Relaxed crystal structures

SiN2 (Pa-3), relaxed in r2SCAN+rVV10:
{"group": "Pa-3", "cell": {"a": 4.435}, "sites": [["Si", "4a", 0, 0, 0], ["N", "8c", 0.4042, 0.4042, 0.4042]]}

LiVSi2N4 (P63/mmc), relaxed in r2SCAN+rVV10:
{"group": "P6_3/mmc", "cell": {"a": 2.864, "c": 20.346}, "sites": [["Li", "2a", 0, 0, 0], ["V", "2b", 0, 0, 0.25], ["Si", "4f", "1/3", "2/3", 0.1118], ["N", "4f", "1/3", "2/3", 0.1918], ["N", "4f", "2/3", "1/3", 0.0749]]}

CrSi2N4 (P63/mmc), relaxed in r2SCAN+rVV10:
{"group": "P6_3/mmc", "cell": {"a": 2.838, "c": 19.411}, "sites": [["Cr", "2b", 0, 0, 0.25], ["Si", "4f", "1/3", "2/3", 0.1019], ["N", "4f", "1/3", "2/3", 0.1914], ["N", "4f", "2/3", "1/3", 0.0752]]}

Li2BeMo2Si3N8 (P63/mmc), relaxed in r2SCAN+rVV10:
{"group": "P6_3/mmc", "cell": {"a": 5.746, "c": 20.377}, "sites": [["Li", "2a", 0, 0, 0], ["Li", "6g", 0.5, 0, 0], ["Mo", "2b", 0, 0, 0.25], ["Mo", "6h", 0.5026, 0.0052, 0.25], ["Be", "4f", "2/3", "1/3", 0.1068], ["Si", "12k", 0.1628, 0.3256, 0.1057], ["N", "4f", "2/3", "1/3", 0.1884], ["N", "12k", 0.1665, 0.333, 0.1888], ["N", "4f", "1/3", "2/3", 0.0759], ["N", "12k", 0.8353, 0.6706, 0.0744]]}

Li5Be2Mo8Si14N32 (P-3m1), relaxed in r2SCAN+rVV10:
{"group": "P-3m1", "cell": {"a": 5.777, "c": 20.451}, "sites": [["Li", "1a", 0, 0, 0], ["Li", "3e", 0.5, 0, 0], ["Li", "1b", 0, 0, 0.5], ["Mo", "2c", 0, 0, 0.248], ["Mo", "6i", 0.5021, 0.4979, 0.2487], ["Be", "2d", "2/3", "1/3", 0.1068], ["Si", "6i", 0.1628, 0.8372, 0.1051], ["Si", "2d", "2/3", "1/3", 0.3958], ["Si", "6i", 0.1679, 0.8321, 0.3916], ["N", "2d", "2/3", "1/3", 0.1884], ["N", "6i", 0.1675, 0.8325, 0.1879], ["N", "2d", "1/3", "2/3", 0.0753], ["N", "6i", 0.8355, 0.1645, 0.0743], ["N", "2d", "2/3", "1/3", 0.3116], ["N", "6i", 0.1658, 0.8342, 0.3087], ["N", "2d", "1/3", "2/3", 0.4183], ["N", "6i", 0.8359, 0.1641, 0.4208]]}

Li5Be4Mo8Si12N32 (C2/m), relaxed in r2SCAN+rVV10:
{"group": "C2/m", "cell": {"a": 9.98, "b": 5.762, "c": 20.366, "beta": 90.33}, "sites": [["Li", "2a", 0, 0, 0], ["Li", "2b", 0, 0.5, 0], ["Li", "4e", 0.25, 0.25, 0], ["Li", "2c", 0, 0, 0.5], ["Mo", "4i", -0.0001, 0, 0.2465], ["Mo", "4i", 0.5001, 0, 0.2472], ["Mo", "8j", 0.2469, 0.2504, 0.2458], ["Be", "4i", 0.6645, 0, 0.0971], ["Be", "4i", 0.1647, 0, 0.0972], ["Si", "8j", 0.4201, 0.2498, 0.0999], ["Si", "4i", 0.6668, 0, 0.3949], ["Si", "4i", 0.1679, 0, 0.3912], ["Si", "8j", 0.4161, 0.2483, 0.3906], ["N", "4i", 0.3353, 0, 0.0741], ["N", "4i", 0.8352, 0, 0.0744], ["N", "8j", 0.0834, 0.2501, 0.0745], ["N", "4i", 0.6645, 0, 0.1889], ["N", "4i", 0.1648, 0, 0.1883], ["N", "8j", 0.4164, 0.2494, 0.187], ["N", "4i", 0.666, 0, 0.3105], ["N", "4i", 0.1655, 0, 0.3081], ["N", "8j", 0.4157, 0.2509, 0.3074], ["N", "4i", 0.3339, 0, 0.418], ["N", "4i", 0.8364, 0, 0.4204], ["N", "8j", 0.0823, 0.2463, 0.4204]]}

Li7Be4Mo9Si14N36 (Amm2), relaxed in r2SCAN+rVV10:
{"group": "Amm2", "cell": {"a": 30.869, "b": 8.633, "c": 4.985}, "sites": [["Mo", "2a", 0, 0, 0], ["Mo", "4d", 0, 0.3359, -0.0082], ["N", "4c", 0.0398, 0, 0.328], ["N", "8f", 0.0396, 0.3334, 0.3278], ["Be", "4c", 0.0949, 0, 0.3271], ["Si", "8f", 0.0956, 0.333, 0.3284], ["N", "4c", 0.1149, 0, 0.6691], ["N", "8f", 0.1147, 0.3298, 0.6578], ["Li", "4c", 0.1633, 0, -0.0057], ["Li", "8f", 0.1633, 0.3446, -0.0062], ["N", "4c", 0.213, 0, 0.3189], ["N", "8f", 0.2133, 0.3301, 0.3293], ["Be", "4c", 0.2328, 0, 0.6604], ["Si", "8f", 0.2318, 0.333, 0.6591], ["N", "4c", 0.2881, 0, 0.6596], ["N", "8f", 0.288, 0.3335, 0.6597], ["Mo", "4c", 0.3281, 0, -0.0098], ["Mo", "8f", 0.328, 0.3347, -0.0056], ["N", "4c", 0.3691, 0, 0.6582], ["N", "8f", 0.3687, 0.3328, 0.6604], ["Si", "4c", 0.4239, 0, 0.6573], ["Si", "8f", 0.4233, 0.332, 0.6609], ["N", "4c", 0.4427, 0, 0.322], ["N", "8f", 0.4426, 0.335, 0.3286], ["Li", "2b", 0.5, 0, 0.0092]]}

NaLi6Be4Mo9Si14N36 (Amm2), relaxed in r2SCAN+rVV10:
{"group": "Amm2", "cell": {"a": 31.421, "b": 8.635, "c": 4.986}, "sites": [["Mo", "2a", 0, 0, 0], ["Mo", "4d", 0, 0.3359, -0.0082], ["N", "4c", 0.0391, 0, 0.328], ["N", "8f", 0.0389, 0.3334, 0.3278], ["Be", "4c", 0.0932, 0, 0.3271], ["Si", "8f", 0.0939, 0.333, 0.3283], ["N", "4c", 0.1129, 0, 0.6691], ["N", "8f", 0.1127, 0.3297, 0.6578], ["Li", "4c", 0.1604, 0, -0.0057], ["Li", "8f", 0.1604, 0.3445, -0.0063], ["N", "4c", 0.2093, 0, 0.3188], ["N", "8f", 0.2096, 0.33, 0.3293], ["Be", "4c", 0.2287, 0, 0.6603], ["Si", "8f", 0.2277, 0.333, 0.659], ["N", "4c", 0.2831, 0, 0.6595], ["N", "8f", 0.2829, 0.3335, 0.6596], ["Mo", "4c", 0.3223, 0, -0.0099], ["Mo", "8f", 0.3222, 0.3347, -0.0057], ["N", "4c", 0.3626, 0, 0.6587], ["N", "8f", 0.3622, 0.3329, 0.66], ["Si", "4c", 0.4163, 0, 0.6577], ["Si", "8f", 0.4159, 0.3324, 0.6605], ["N", "4c", 0.4349, 0, 0.3237], ["N", "8f", 0.4349, 0.3343, 0.3275], ["Na", "2b", 0.5, 0, -0.003]]}

Li5Be2Mo8Si12B2N32 (C2/m), relaxed in r2SCAN+rVV10:
{"group": "C2/m", "cell": {"a": 9.92, "b": 5.73, "c": 20.327, "beta": 90.17}, "sites": [["Li", "2a", 0, 0, 0], ["Li", "2b", 0, 0.5, 0], ["Li", "4e", 0.25, 0.25, 0], ["Li", "2c", 0, 0, 0.5], ["Mo", "4i", 0.0007, 0, 0.246], ["Mo", "4i", 0.5006, 0, 0.2459], ["Mo", "8j", 0.2481, 0.2496, 0.2454], ["B", "4i", 0.6569, 0, 0.1029], ["Be", "4i", 0.1672, 0, 0.1021], ["Si", "8j", 0.4192, 0.2462, 0.1014], ["Si", "4i", 0.667, 0, 0.3936], ["Si", "4i", 0.1682, 0, 0.3907], ["Si", "8j", 0.4164, 0.2481, 0.3902], ["N", "4i", 0.3341, 0, 0.0736], ["N", "4i", 0.832, 0, 0.0751], ["N", "8j", 0.0872, 0.2664, 0.0766], ["N", "4i", 0.6657, 0, 0.182], ["N", "4i", 0.1654, 0, 0.1869], ["N", "8j", 0.4158, 0.2498, 0.1863], ["N", "4i", 0.6664, 0, 0.3089], ["N", "4i", 0.166, 0, 0.3076], ["N", "8j", 0.4167, 0.2504, 0.3071], ["N", "4i", 0.334, 0, 0.418], ["N", "4i", 0.8362, 0, 0.4199], ["N", "8j", 0.0826, 0.2466, 0.42]]}

Li7Be4Mo9Si14N36 (Cm), relaxed in r2SCAN+rVV10:
{"group": "Cm", "cell": {"a": 4.987, "b": 8.636, "c": 30.958, "beta": 92.99}, "sites": [["Mo", "2a", 0, 0, 0], ["Mo", "4b", -0.0082, 0.3359, 0], ["N", "2a", 0.3409, 0, 0.0398], ["N", "4b", 0.3406, 0.3334, 0.0395], ["N", "2a", 0.3151, 0, -0.0397], ["N", "4b", 0.315, 0.3334, -0.0395], ["Be", "2a", 0.3577, 0, 0.0947], ["Si", "4b", 0.3591, 0.333, 0.0954], ["Be", "2a", 0.2964, 0, -0.0947], ["Si", "4b", 0.2974, 0.333, -0.0954], ["N", "2a", 0.7063, 0, 0.1148], ["N", "4b", 0.6947, 0.3297, 0.1146], ["N", "2a", 0.6319, 0, -0.1147], ["N", "4b", 0.6206, 0.3297, -0.1145], ["Li", "2a", 0.0474, 0, 0.1627], ["Li", "4b", 0.0462, 0.3447, 0.1628], ["Li", "2a", -0.0585, 0, -0.163], ["Li", "4b", -0.0591, 0.3446, -0.163], ["N", "2a", 0.3878, 0, 0.2127], ["N", "4b", 0.3982, 0.3301, 0.2131], ["N", "2a", 0.25, 0, -0.2126], ["N", "4b", 0.2604, 0.33, -0.213], ["Be", "2a", 0.7357, 0, 0.2324], ["Si", "4b", 0.7339, 0.333, 0.2313], ["Be", "2a", 0.5851, 0, -0.2324], ["Si", "4b", 0.5842, 0.333, -0.2314], ["N", "2a", 0.7528, 0, 0.2877], ["N", "4b", 0.7528, 0.3336, 0.2875], ["N", "2a", 0.5662, 0, -0.2877], ["N", "4b", 0.5666, 0.3335, -0.2875], ["Mo", "2a", 0.0964, 0, 0.3277], ["Mo", "4b", 0.1004, 0.3347, 0.3275], ["Mo", "2a", -0.1161, 0, -0.3274], ["Mo", "4b", -0.1117, 0.3346, -0.3274], ["N", "2a", 0.7775, 0, 0.3686], ["N", "4b", 0.7797, 0.3326, 0.3682], ["N", "2a", 0.5392, 0, -0.3683], ["N", "4b", 0.5409, 0.3339, -0.3679], ["Si", "2a", 0.7933, 0, 0.4231], ["Si", "4b", 0.7983, 0.3316, 0.4226], ["Si", "2a", 0.5254, 0, -0.4231], ["Si", "4b", 0.5214, 0.3319, -0.4227], ["N", "2a", 0.4647, 0, 0.4423], ["N", "4b", 0.4721, 0.3354, 0.4422], ["N", "2a", 0.1828, 0, -0.4419], ["N", "4b", 0.1836, 0.3332, -0.4412], ["Li", "2a", 0.1567, 0, 0.4937]]}

Li7Be4Mo9Si14N36 (Cm), relaxed in r2SCAN+rVV10:
{"group": "Cm", "cell": {"a": 4.984, "b": 8.639, "c": 30.864, "beta": 93.07}, "sites": [["Mo", "2a", 0, 0, 0], ["Mo", "4b", -0.0078, 0.3357, 0], ["N", "2a", 0.3402, 0, 0.0398], ["N", "4b", 0.3416, 0.3341, 0.0397], ["N", "2a", 0.3138, 0, -0.0398], ["N", "4b", 0.3153, 0.334, -0.0397], ["Be", "2a", 0.3527, 0, 0.0947], ["Si", "4b", 0.3611, 0.3362, 0.096], ["Be", "2a", 0.29, 0, -0.0947], ["Si", "4b", 0.2976, 0.3362, -0.096], ["N", "2a", 0.6978, 0, 0.1146], ["N", "4b", 0.6963, 0.3268, 0.1148], ["N", "2a", 0.6219, 0, -0.1146], ["N", "4b", 0.6203, 0.3268, -0.1148], ["Li", "4b", 0.0246, 0.345, 0.1565], ["Li", "4b", -0.079, 0.345, -0.1565], ["N", "2a", 0.4123, 0, 0.2201], ["N", "4b", 0.4087, 0.3318, 0.2207], ["N", "2a", 0.2662, 0, -0.2201], ["N", "4b", 0.2622, 0.3318, -0.2207], ["Si", "2a", 0.7518, 0, 0.2393], ["Si", "4b", 0.7483, 0.3339, 0.2397], ["Si", "2a", 0.593, 0, -0.2393], ["Si", "4b", 0.5892, 0.3339, -0.2397], ["N", "2a", 0.7683, 0, 0.2941], ["N", "4b", 0.7678, 0.3341, 0.2945], ["N", "2a", 0.5732, 0, -0.2942], ["N", "4b", 0.5724, 0.3341, -0.2945], ["Mo", "2a", 0.112, 0, 0.3353], ["Mo", "4b", 0.1163, 0.3347, 0.3352], ["Mo", "2a", -0.1102, 0, -0.3352], ["Mo", "4b", -0.1061, 0.3346, -0.3351], ["N", "2a", 0.7945, 0, 0.3752], ["N", "4b", 0.795, 0.3334, 0.3754], ["N", "2a", 0.5458, 0, -0.3753], ["N", "4b", 0.5458, 0.3334, -0.3755], ["Be", "2a", 0.8136, 0, 0.4304], ["Si", "4b", 0.8129, 0.333, 0.4316], ["Be", "2a", 0.5268, 0, -0.4309], ["Si", "4b", 0.5278, 0.333, -0.432], ["N", "2a", 0.4787, 0, 0.4505], ["N", "4b", 0.4894, 0.3299, 0.4503], ["N", "2a", -0.138, 0, -0.4511], ["N", "4b", -0.1489, 0.3299, -0.4509], ["Li", "2a", 0.1702, 0, 0.4997], ["Li", "4b", 0.1704, 0.3448, 0.4998]]}
